Relaxed structures from a DFT study of interstitial H near the interface of amorphous Al2O3 on amorphous InGaZn4O7

They can include metastable forms and reference structures, such as a clean host or a free molecule. Learned potentials proposed many of the starting structures, and made any amorphous part.

A periodic cell (Al52Ga11HIn11O155Zn44, charge +1), relaxed in r2SCAN:
274
Lattice="11 0 0 0 11 0 0 0 25.5228" pbc="T T T"
Al 3.622 1.347 0.044
Zn 3.565 4.384 0.051
Zn 0.552 1.322 0.191
O 5.517 3.89 0.174
O 8.557 7.745 0.179
Al 10.678 4.573 0.357
Zn 2.256 6.952 0.365
Zn 10.514 7.895 0.434
Zn 5.089 8.634 0.39
Ga 6.643 0.495 0.519
O 7.001 9.724 0.59
In 7.556 5.812 0.665
O 3.207 8.832 0.791
Zn 8.614 2.309 1.413
O 2.993 5.593 1.444
O 6.013 7.195 1.441
O 3.955 1.876 1.701
O 10.421 1.558 1.827
O 6.875 1.366 2.123
O 7.759 3.986 2.064
O 0.874 7.598 2.091
In 7.747 8.449 2.13
O 10.847 4.468 2.15
In 5.703 3.195 2.272
Zn 4.46 6.515 2.384
Zn 1.354 5.695 2.576
O 8.704 6.603 2.58
Zn 2.363 8.887 2.618
Zn 10.694 10.894 2.77
Ga 3.054 0.956 3.04
O 9.541 9.355 2.971
O 1.668 10.68 3.029
Zn 0.332 2.769 3.166
O 4.872 4.875 3.325
Zn 10.482 7.666 3.509
In 8.945 4.811 3.636
O 3.8 7.909 3.621
O 6.963 9.589 3.665
O 2.16 2.423 3.812
O 4.399 10.982 3.821
Zn 6.316 0.625 3.852
O 5.489 2.512 4.384
O 1.955 5.463 4.444
Zn 5.268 8.961 4.426
Ga 8.659 10.016 4.619
O 10.2 3.365 4.712
In 3.435 3.839 4.662
O 10.296 0.169 4.787
Zn 5.751 5.747 4.826
O 0.946 8.396 4.833
O 9.958 6.324 5.047
Zn 2.618 7.293 5.071
Zn 1.076 10.354 5.083
O 7.574 5.007 5.277
O 7.684 0.454 5.354
O 6.369 7.382 5.555
Zn 4.294 0.524 5.694
In 0.383 4.826 5.738
Zn 9.438 1.586 5.905
Ga 8.143 6.858 5.906
O 8.922 8.661 5.857
O 4.652 4.665 6.096
O 2.432 0.222 6.175
In 6.455 3.242 6.179
O 5.073 9.759 6.199
O 1.835 3.572 6.642
In 10.79 7.969 6.569
O 3.268 7.718 6.833
Zn 6.649 10.812 6.893
O 5.399 1.467 7.026
Zn 1.525 1.647 7
O 8.212 2.478 7.156
Zn 5.335 8.132 7.202
O 0.591 6.167 7.414
Zn 2.83 9.599 7.391
O 10.715 1.478 7.588
O 0.818 9.41 7.583
O 8.722 6.845 7.737
Zn 4.683 5.127 7.974
O 6.251 4.042 8.22
Zn 2.335 6.827 8.24
O 6.786 9.673 8.435
Zn 9.713 2.862 8.549
Ga 1.981 3.841 8.494
O 5.598 6.773 8.523
Zn 4.244 1.191 8.554
Zn 0.048 10.833 8.597
Zn 7.008 2.348 8.785
Zn 7.305 5.624 8.832
O 2.581 2.133 8.876
Zn 10.244 5.713 8.882
O 3.874 10.302 8.901
O 3.108 5.134 9.114
In 8.356 8.516 9.071
O 0.398 4.006 9.395
O 8.796 4.471 9.377
O 9.538 10.124 9.714
O 5.694 1.398 9.924
O 2.443 7.699 9.912
O 8.582 2.033 10.092
Zn 5.717 10.25 10.059
O 1.208 0.008 10.207
O 10.487 7.137 10.187
O 7.529 7.106 10.392
Zn 5.516 7.327 10.361
In 2.871 9.629 10.654
Ga 8.558 0.355 10.824
In 2.154 1.739 10.961
Ga 8.416 3.68 11.115
Ga 1.098 7.268 11.052
Zn 3.423 5.134 11.172
O 6.589 3.886 11.345
Zn 0.373 4.406 11.341
O 4.783 8.876 11.25
Zn 10.883 10.096 11.345
Ga 5.382 2.462 11.374
O 7.163 10.379 11.373
O 3.698 3.215 11.509
Zn 9.051 6.971 11.574
O 3.479 0.335 11.799
O 9.562 5.003 11.858
O 4.892 6.182 11.902
O 1.13 8.827 12.024
O 0.669 2.657 12.12
O 1.666 5.764 12.055
O 9.748 0.341 12.233
Zn 6.288 5.236 12.724
O 8.45 2.632 12.871
O 9.237 8.387 12.863
Zn 4.722 7.883 12.97
Zn 7.703 9.548 13.012
O 5.599 1.653 13.139
Ga 10.166 1.953 13.117
Al 4.088 0.532 13.412
Zn 9.87 5.391 13.737
Zn 10.958 8.616 13.669
O 7.946 6.004 13.944
O 3.007 7.542 13.864
Al 2.023 6.078 14.042
Ga 7.106 2.383 14.107
Zn 1.534 2.71 14.14
Zn 4.287 3.233 14.082
O 6.33 8.299 14.108
O 2.723 4.426 14.228
O 3.143 1.653 14.28
O 0.25 6.71 14.258
O 4.22 9.986 14.324
O 0.178 1.257 14.421
O 10.539 3.749 14.386
O 6.219 4.083 14.354
H 7.663 5.224 14.458
O 7.193 10.639 14.598
O 1.22 9.628 14.796
Al 2.84 8.926 14.936
Al 7.519 7.413 15.127
Al 5.769 9.773 15.265
Al 0.362 10.994 15.546
O 7.796 1.882 15.757
O 9.043 7.8 15.935
O 9.71 10.404 15.943
Al 8.127 0.17 15.972
O 4.316 5.669 16.018
O 1.823 6.004 15.999
O 4.597 3.223 16.144
Al 10.748 3.767 16.113
Al 5.857 4.757 16.116
Al 0.195 6.721 16.095
Al 2.932 4.425 16.156
O 1.482 3.241 16.262
O 6.742 6.375 16.281
O 5.32 0.136 16.564
O 10.118 5.414 16.609
O 3.19 8.435 16.58
O 6.432 8.883 16.677
O 7.415 4.16 16.971
Al 9.748 8.979 17.005
O 0.909 0.511 17.054
Al 4.834 1.767 17.118
O 0.353 8.214 17.078
O 9.842 2.856 17.249
Al 3.499 6.464 17.429
Al 1.608 1.978 17.537
Al 7.963 2.524 17.529
Al 8.569 5.361 17.579
O 7.742 0.024 17.724
Al 6.405 7.444 17.83
Al 1.946 8.669 17.839
O 3.283 1.528 17.943
O 3.055 4.702 17.942
Al 6.096 10.248 17.99
O 6.163 2.343 18.196
O 5.011 6.529 18.454
O 7.776 6.591 18.592
O 2.418 7.198 18.628
O 9.48 9.437 18.693
O 1.085 2.918 18.933
O 2.234 10.043 18.858
O 8.775 1.904 19.111
Al 10.196 3.064 19.122
O 9.175 4.57 19.118
O 5.948 8.812 19.061
O 5.105 0.144 19.333
Al 8.947 0.145 19.263
Al 3.34 0.353 19.275
Al 2.501 4.165 19.506
Al 5.744 3.083 19.729
O 3.941 3.084 20.113
O 6.453 4.677 20.067
O 1.125 5.287 20.071
Al 5.185 5.911 20.102
Al 10.005 8.499 20.083
Al 8.18 5.617 20.178
O 0.731 8.41 20.153
O 10.677 0.257 20.273
Al 2.014 6.955 20.34
Al 1.186 10.144 20.437
O 9.342 6.986 20.484
O 3.559 5.562 20.645
Al 5.026 8.633 20.575
O 7.754 10.788 20.564
O 2.449 0.426 20.809
Al 6.11 0.337 20.889
O 10.525 3.028 20.959
O 3.3 8.326 20.984
O 5.914 2.063 21.161
O 5.852 7.152 21.191
Al 0.557 4.368 21.436
Al 10.742 1.428 21.687
O 9.526 9.184 21.662
O 5.289 9.973 21.666
Al 4.265 2.62 21.86
O 8.361 5.545 22.043
O 2.173 3.76 22.051
O 1.821 6.634 22.149
Al 9.026 7.292 22.208
Al 8.403 10.473 22.241
O 0.951 10.064 22.373
O 9.228 1.121 22.53
Al 3.276 5.328 22.519
Al 2.349 0.315 22.601
O 3.966 1.139 22.787
O 4.71 4.079 22.82
Al 2.964 8.064 22.759
O 6.83 0.313 22.994
O 1.063 1.609 22.956
O 10.777 4.813 22.978
O 7.626 7.942 23.009
Al 5.968 7.217 23.091
O 4.204 6.824 23.165
O 10.429 7.491 23.3
O 7.546 3.373 23.404
Al 8.949 4.573 23.354
Al 10.614 9.309 23.39
Al 5.064 10.553 23.398
O 3.255 9.839 23.501
Al 7.891 1.654 23.555
Al 0.811 6.35 23.672
Al 1.64 3.26 23.783
O 8.961 9.944 23.911
Al 6.035 4.215 24.005
O 2.274 5.087 24.101
O 5.75 8.861 24.105
O 6.531 5.878 24.215
O 1.931 7.861 24.238
Al 7.697 8.884 24.565
O 3.024 2.734 24.758
Al 2.119 9.564 25.024
O 5.048 0.404 25.095
O 0.394 3.156 25.118
O 9.068 4.723 25.138
O 0.295 9.541 25.104
O 8.013 1.468 25.28
O 0.341 6.138 25.443
O 2.179 0.316 25.52

A periodic cell (Al52Ga11HIn11O155Zn44, charge +1), relaxed in r2SCAN:
274
Lattice="11 0 0 0 11 0 0 0 25.5228" pbc="T T T"
O 2.188 0.315 0.012
Al 3.629 1.349 0.044
Zn 3.576 4.38 0.054
Zn 0.561 1.327 0.19
O 5.525 3.889 0.172
O 8.569 7.754 0.184
Zn 2.294 6.929 0.317
Al 10.691 4.581 0.352
Zn 10.53 7.902 0.443
Zn 5.097 8.639 0.38
Ga 6.651 0.502 0.516
O 7.01 9.731 0.587
In 7.567 5.822 0.664
O 3.21 8.823 0.78
Zn 8.616 2.322 1.413
O 2.995 5.598 1.445
O 6.012 7.202 1.44
O 3.959 1.883 1.701
O 10.423 1.568 1.823
O 6.876 1.371 2.124
O 7.761 3.996 2.067
O 10.853 4.479 2.144
O 0.848 7.613 2.112
In 7.741 8.455 2.132
In 5.707 3.203 2.273
Zn 4.458 6.529 2.387
Zn 1.348 5.719 2.568
O 8.696 6.61 2.588
Zn 2.352 8.888 2.593
Zn 10.67 10.904 2.764
Ga 3.046 0.966 3.031
O 9.527 9.362 2.983
O 1.658 10.685 3.02
Zn 0.325 2.787 3.163
O 4.87 4.886 3.326
Zn 10.47 7.677 3.543
O 3.779 7.922 3.622
In 8.93 4.827 3.653
O 6.944 9.594 3.667
O 4.384 0 3.832
O 2.154 2.431 3.808
Zn 6.306 0.638 3.857
O 5.492 2.522 4.384
O 1.943 5.478 4.445
Zn 5.237 8.99 4.42
Ga 8.641 10.017 4.626
O 10.19 3.378 4.708
In 3.424 3.854 4.654
O 10.281 0.175 4.787
Zn 5.745 5.761 4.827
O 0.921 8.412 4.881
Zn 1.078 10.372 5.039
O 9.934 6.335 5.077
Zn 2.599 7.314 5.079
O 7.559 5.02 5.297
O 7.665 0.447 5.37
O 6.356 7.392 5.575
Zn 4.261 0.544 5.707
In 0.37 4.837 5.738
Zn 9.422 1.573 5.917
O 8.905 8.669 5.869
Ga 8.127 6.869 5.955
O 4.642 4.672 6.091
O 2.399 0.207 6.187
In 6.448 3.254 6.181
O 5.037 9.774 6.199
O 1.811 3.563 6.643
In 10.758 8.007 6.62
O 3.267 7.71 6.845
Zn 6.619 10.816 6.903
O 5.381 1.481 7.035
Zn 1.503 1.636 7.027
O 8.203 2.485 7.151
Zn 5.333 8.143 7.19
O 0.555 6.17 7.419
Zn 2.834 9.603 7.406
O 10.695 1.428 7.603
O 0.855 9.319 7.729
O 8.659 6.891 7.808
Zn 4.673 5.15 7.959
O 6.239 4.066 8.224
Zn 2.262 6.836 8.222
O 6.683 9.667 8.449
Zn 9.729 2.845 8.546
Ga 1.983 3.842 8.491
Zn 4.259 1.221 8.587
O 5.585 6.808 8.561
Zn 0.029 10.79 8.637
Zn 7.015 2.377 8.789
O 2.578 2.132 8.884
Zn 7.285 5.625 8.89
Zn 10.239 5.7 8.9
O 3.829 10.346 8.932
O 3.101 5.143 9.104
In 8.172 8.503 9.21
O 8.809 4.454 9.35
O 0.41 3.969 9.409
O 9.494 10.066 9.704
O 2.656 7.688 9.909
O 5.712 1.439 9.964
O 8.577 2.025 10.077
Zn 5.679 10.295 10.112
O 10.685 7.062 10.201
Zn 4.765 7.414 10.153
O 1.12 0.024 10.276
O 7.622 6.957 10.539
In 2.804 9.735 10.698
Ga 8.576 0.352 10.814
In 2.122 1.757 10.96
Ga 8.454 3.665 11.109
Ga 1.28 7.242 11.058
Zn 3.471 5.062 11.225
O 6.639 3.986 11.334
O 4.718 8.971 11.285
O 7.208 10.307 11.336
Ga 5.441 2.558 11.392
Zn 0.42 4.42 11.351
Zn 10.773 9.954 11.391
O 3.719 3.195 11.532
Zn 9.282 6.968 11.599
O 3.457 0.401 11.844
O 9.625 4.959 11.842
O 4.85 6.261 11.794
Zn 6.707 5.887 11.993
O 1.232 8.817 11.994
O 1.751 5.739 12.066
O 9.77 0.389 12.204
O 0.718 2.69 12.173
O 9.443 8.593 12.641
O 8.459 2.624 12.854
Zn 4.746 7.896 12.963
Zn 7.781 9.553 13.02
Ga 10.191 1.97 13.123
O 5.608 1.736 13.171
Al 4.098 0.551 13.445
O 7.865 6.077 13.656
Zn 0.067 8.581 13.678
Zn 9.659 5.301 13.783
O 3.022 7.532 13.864
Al 2.024 6.062 14.022
Ga 7.162 2.367 14.121
Zn 4.31 3.252 14.052
H 6.994 4.832 14.052
O 6.376 8.331 14.08
Zn 1.573 2.676 14.159
O 2.754 4.418 14.22
O 0.219 6.66 14.193
O 4.252 9.981 14.323
O 0.203 1.239 14.415
O 3.187 1.647 14.373
O 10.492 3.724 14.392
O 6.376 4.119 14.428
O 7.229 10.674 14.572
O 1.266 9.625 14.815
Al 2.883 8.912 14.945
Al 7.549 7.278 14.973
Al 5.819 9.774 15.245
Al 0.376 10.984 15.551
O 7.833 1.89 15.774
O 9.059 7.785 15.803
O 1.807 5.994 15.949
O 9.72 10.387 15.935
Al 8.149 0.175 15.975
O 4.341 5.684 16.016
Al 0.175 6.706 16.029
O 4.671 3.244 16.098
Al 10.749 3.761 16.109
Al 2.943 4.454 16.134
O 1.492 3.254 16.245
Al 5.895 4.778 16.154
O 6.786 6.383 16.25
O 5.352 0.157 16.537
O 10.116 5.408 16.593
O 3.2 8.403 16.59
O 6.426 8.912 16.686
O 7.413 4.163 17.042
O 0.339 8.182 17.047
Al 9.725 8.933 16.957
O 0.903 0.528 17.056
Al 4.852 1.78 17.08
O 9.855 2.862 17.262
Al 3.54 6.487 17.426
Al 1.623 1.99 17.518
Al 7.969 2.519 17.549
Al 8.595 5.349 17.589
O 7.754 0.037 17.723
Al 6.445 7.46 17.802
Al 1.927 8.643 17.831
O 3.3 1.536 17.912
O 3.076 4.711 17.92
Al 6.1 10.252 17.976
O 6.163 2.329 18.197
O 5.052 6.535 18.439
O 7.813 6.604 18.573
O 2.431 7.185 18.623
O 9.476 9.414 18.657
O 2.232 10.036 18.827
O 1.108 2.925 18.921
O 8.787 1.903 19.121
Al 10.214 3.061 19.121
O 9.207 4.577 19.133
O 5.98 8.816 19.063
Al 8.955 0.137 19.247
Al 3.34 0.348 19.24
O 5.101 0.132 19.318
Al 2.514 4.169 19.481
Al 5.75 3.09 19.719
O 3.949 3.096 20.101
O 6.47 4.683 20.06
O 1.146 5.283 20.067
Al 5.206 5.922 20.094
O 0.737 8.407 20.128
Al 10.007 8.498 20.062
Al 8.197 5.62 20.176
O 10.682 0.246 20.256
Al 2.031 6.951 20.334
Al 1.194 10.139 20.413
O 9.355 6.986 20.483
O 3.58 5.574 20.638
Al 5.045 8.641 20.567
O 7.76 10.792 20.554
O 2.457 0.422 20.783
Al 6.112 0.34 20.863
O 10.553 3.018 20.954
O 3.313 8.334 20.973
O 5.916 2.064 21.148
O 5.867 7.159 21.19
Al 0.578 4.361 21.43
O 9.53 9.185 21.647
Al 10.755 1.416 21.677
O 5.302 9.981 21.661
Al 4.268 2.628 21.849
O 8.37 5.55 22.043
O 2.195 3.76 22.056
O 1.834 6.636 22.141
Al 9.035 7.299 22.202
Al 8.408 10.476 22.23
O 0.96 10.064 22.354
O 9.24 1.121 22.523
Al 3.293 5.334 22.514
Al 2.362 0.314 22.577
Al 2.976 8.073 22.746
O 3.972 1.144 22.773
O 4.724 4.083 22.814
O 1.077 1.605 22.948
O 6.843 0.317 22.999
O 10.793 4.814 22.971
O 7.637 7.943 23.013
Al 5.979 7.222 23.089
O 4.214 6.833 23.162
O 10.438 7.495 23.291
O 7.56 3.375 23.404
Al 8.962 4.577 23.351
Al 10.624 9.312 23.379
Al 5.078 10.565 23.39
O 3.262 9.848 23.493
Al 7.907 1.655 23.554
Al 0.817 6.356 23.659
Al 1.652 3.26 23.779
O 8.973 9.947 23.901
Al 6.047 4.216 24.003
O 2.291 5.097 24.101
O 5.76 8.869 24.101
O 6.536 5.882 24.218
O 1.937 7.871 24.221
Al 7.71 8.89 24.564
O 3.032 2.734 24.756
Al 2.127 9.569 25.016
O 5.056 0.411 25.092
O 0.405 3.16 25.113
O 9.081 4.733 25.135
O 0.304 9.547 25.095
O 8.025 1.474 25.282
O 0.357 6.147 25.438

A periodic cell (Al52Ga11HIn11O155Zn44, net moment 1 μB), relaxed in r2SCAN:
274
Lattice="11 0 0 0 11 0 0 0 25.5228" pbc="T T T"
O 2.17 0.313 0
Al 3.612 1.343 0.054
Zn 3.556 4.381 0.056
Zn 0.541 1.307 0.226
O 5.508 3.881 0.167
O 8.55 7.739 0.171
Al 10.684 4.557 0.36
Zn 2.227 6.975 0.42
Zn 10.502 7.883 0.443
Zn 5.079 8.633 0.413
Ga 6.639 0.503 0.52
O 7.009 9.735 0.596
In 7.554 5.802 0.676
O 3.199 8.838 0.809
Zn 8.604 2.327 1.43
O 6.006 7.193 1.44
O 2.986 5.585 1.451
O 3.937 1.895 1.701
O 10.402 1.562 1.831
O 6.847 1.394 2.118
O 7.726 3.991 2.076
O 10.846 4.468 2.144
O 0.879 7.598 2.072
In 7.744 8.441 2.13
In 5.66 3.203 2.283
Zn 4.453 6.51 2.387
O 8.707 6.597 2.546
Zn 1.347 5.684 2.599
Zn 2.351 8.907 2.658
Zn 10.719 10.897 2.783
O 9.539 9.361 2.956
O 1.668 10.697 3.031
Ga 3.038 0.972 3.051
Zn 0.329 2.779 3.17
O 4.872 4.878 3.349
Zn 10.505 7.693 3.507
In 8.945 4.83 3.631
O 3.798 7.906 3.623
O 6.953 9.58 3.655
Zn 6.322 0.587 3.8
O 2.151 2.451 3.807
O 4.412 10.972 3.758
Zn 5.211 9.035 4.417
O 5.359 2.48 4.46
O 1.93 5.495 4.468
Ga 8.66 10.045 4.593
O 10.2 3.401 4.702
In 3.403 3.875 4.708
O 10.288 0.196 4.76
Zn 5.717 5.853 4.822
O 0.966 8.435 4.796
O 9.948 6.386 5.039
Zn 2.612 7.31 5.083
O 7.549 5.096 5.241
Zn 1.06 10.404 5.21
O 7.656 0.472 5.307
Zn 4.371 0.731 5.611
O 6.365 7.469 5.571
Zn 9.436 1.647 5.801
In 0.355 4.874 5.787
Ga 8.152 6.934 5.871
O 8.922 8.734 5.866
O 2.525 0.383 6.116
In 6.452 3.356 6.13
O 4.663 4.745 6.103
O 4.987 9.859 6.186
In 10.809 8.049 6.55
O 1.886 3.656 6.663
O 3.288 7.762 6.832
Zn 6.624 10.846 6.84
Zn 1.526 1.734 6.949
O 8.209 2.574 6.992
O 5.461 1.534 7.122
Zn 5.333 8.21 7.193
O 0.852 9.634 7.344
Zn 2.928 9.702 7.29
O 10.729 1.518 7.518
O 0.585 6.28 7.456
O 8.728 6.937 7.714
Zn 4.683 5.163 7.993
O 6.263 4.093 8.236
Zn 2.383 6.863 8.243
Zn 9.685 2.939 8.319
O 6.689 9.736 8.403
Ga 2 3.89 8.53
O 5.608 6.831 8.512
Zn 4.182 1.189 8.558
Zn 6.821 2.262 8.617
Zn 0.102 10.897 8.599
Zn 7.309 5.742 8.679
O 2.587 2.193 8.943
Zn 10.325 5.839 8.948
O 3.836 10.315 8.921
In 8.284 8.614 8.969
O 8.828 4.608 9.153
O 3.137 5.182 9.17
O 0.391 4.058 9.365
O 9.558 10.126 9.627
O 8.444 2.032 9.762
O 2.185 7.811 9.843
O 5.601 1.39 9.97
Zn 5.667 10.288 10.09
O 1.189 0.028 10.226
O 7.574 7.228 10.373
Zn 5.571 7.356 10.367
Ga 8.575 0.418 10.642
Ga 8.409 3.693 10.66
O 10.415 6.691 10.714
In 2.818 9.646 10.672
In 2.182 1.741 11.004
Zn 3.533 5.116 11.224
Ga 1.076 7.28 11.169
O 4.745 8.874 11.239
Zn 0.447 4.405 11.312
O 7.195 10.479 11.319
Ga 5.451 2.372 11.491
O 6.78 3.703 11.49
Zn 10.83 10.232 11.488
O 3.82 3.23 11.682
Zn 8.867 7.39 11.787
O 3.4 0.304 11.917
O 9.844 0.834 11.869
O 5.034 6.166 11.879
O 9.621 4.017 11.963
O 1.776 5.767 12.055
O 1.144 8.892 12.05
O 0.918 2.755 12.243
H 7.772 2.817 12.7
Zn 6.543 5.299 12.698
O 9.399 9.01 12.704
Zn 4.76 7.856 12.962
Ga 10.094 2.257 13.074
Zn 7.674 9.858 13.061
O 5.518 1.571 13.241
O 8.161 2.298 13.425
O 8.106 6.352 13.438
Al 4.021 0.528 13.527
Zn 9.681 5.274 13.566
Zn 0.012 8.678 13.694
O 3.013 7.524 13.845
Zn 4.204 3.33 13.945
Al 1.945 6.09 13.936
O 0.137 6.708 14.074
O 6.381 8.364 14.083
Zn 1.522 2.592 14.152
O 6.163 4.213 14.242
O 2.644 4.445 14.24
O 0.04 1.229 14.314
O 10.434 3.766 14.399
O 4.215 9.959 14.398
O 3.149 1.669 14.455
Ga 6.696 2.349 14.616
O 7.158 10.696 14.724
Al 7.614 7.322 14.917
O 1.256 9.643 14.865
Al 2.858 8.877 14.96
Al 5.781 9.721 15.314
Al 0.332 0.043 15.509
O 9.155 7.771 15.8
O 5.2 2.88 15.921
O 1.662 6.072 15.865
Al 0.002 6.784 15.93
O 7.802 1.832 16.03
Al 5.938 4.745 15.996
O 9.713 10.396 16.002
Al 8.13 0.146 16.105
Al 10.68 3.784 16.107
Al 2.665 4.597 16.089
O 4.288 5.485 16.05
O 6.771 6.379 16.122
O 1.41 3.274 16.238
O 10.091 5.423 16.598
O 3.227 8.307 16.587
O 5.308 0.023 16.656
O 6.45 8.83 16.714
O 0.914 0.591 16.995
O 7.407 4.184 17.027
Al 9.76 8.946 17.006
O 0.349 8.169 17.063
Al 4.956 1.679 17.168
O 9.842 2.922 17.316
Al 1.659 2.015 17.498
Al 3.592 6.424 17.471
Al 7.965 2.57 17.648
Al 8.626 5.299 17.619
Al 6.455 7.371 17.766
Al 1.946 8.582 17.82
O 7.733 10.874 17.833
O 3.337 1.553 17.917
O 2.957 4.689 17.883
Al 6.09 10.137 18.041
O 6.202 2.309 18.323
O 5.1 6.404 18.425
O 7.831 6.571 18.55
O 2.489 7.16 18.655
O 9.517 9.379 18.706
O 2.211 10.011 18.794
O 1.126 2.888 18.938
O 8.823 1.843 19.135
Al 10.235 3.022 19.142
O 5.91 8.707 19.082
Al 3.329 0.317 19.224
O 9.181 4.526 19.179
Al 8.936 0.08 19.286
O 5.086 0.078 19.357
Al 2.491 4.143 19.48
Al 5.744 3.088 19.802
O 3.941 3.11 20.111
O 6.484 4.672 20.124
O 1.142 5.257 20.088
Al 5.215 5.903 20.124
Al 10.028 8.46 20.1
Al 8.189 5.596 20.206
O 0.755 8.364 20.151
O 10.685 0.208 20.282
Al 2.046 6.927 20.359
Al 1.197 10.106 20.415
O 9.331 6.966 20.5
O 3.578 5.574 20.647
Al 5.023 8.62 20.61
O 7.737 10.758 20.596
O 2.461 0.38 20.779
Al 6.09 0.324 20.9
O 10.565 2.986 20.965
O 3.297 8.323 21.007
O 5.872 2.042 21.207
O 5.857 7.139 21.221
Al 0.586 4.328 21.451
Al 10.746 1.382 21.692
O 9.536 9.163 21.669
O 5.293 9.957 21.697
Al 4.196 2.625 21.877
O 2.215 3.715 22.059
O 8.373 5.536 22.071
O 1.833 6.61 22.161
Al 9.024 7.28 22.227
Al 8.396 10.445 22.259
O 0.964 10.028 22.363
O 9.225 1.099 22.531
Al 3.291 5.323 22.535
Al 2.35 0.282 22.585
O 3.942 1.123 22.787
O 4.715 4.079 22.818
Al 2.963 8.055 22.782
O 1.069 1.579 22.946
O 6.833 0.293 23.031
O 10.794 4.775 22.981
O 7.623 7.95 23.013
Al 5.971 7.211 23.117
O 4.207 6.817 23.182
O 10.439 7.467 23.299
O 7.551 3.358 23.403
Al 8.961 4.55 23.369
Al 10.623 9.287 23.392
Al 5.062 10.544 23.42
O 3.255 9.823 23.515
Al 7.896 1.638 23.566
Al 0.825 6.331 23.687
Al 1.642 3.235 23.793
O 8.973 9.929 23.919
Al 6.039 4.203 24.007
O 2.272 5.065 24.098
O 5.748 8.85 24.129
O 6.539 5.866 24.218
O 1.934 7.843 24.255
Al 7.694 8.887 24.578
O 3.035 2.725 24.75
Al 2.118 9.559 25.04
O 5.038 0.399 25.106
O 0.398 3.136 25.12
O 9.071 4.702 25.146
O 0.297 9.526 25.101
O 8.018 1.47 25.292
O 0.335 6.124 25.442
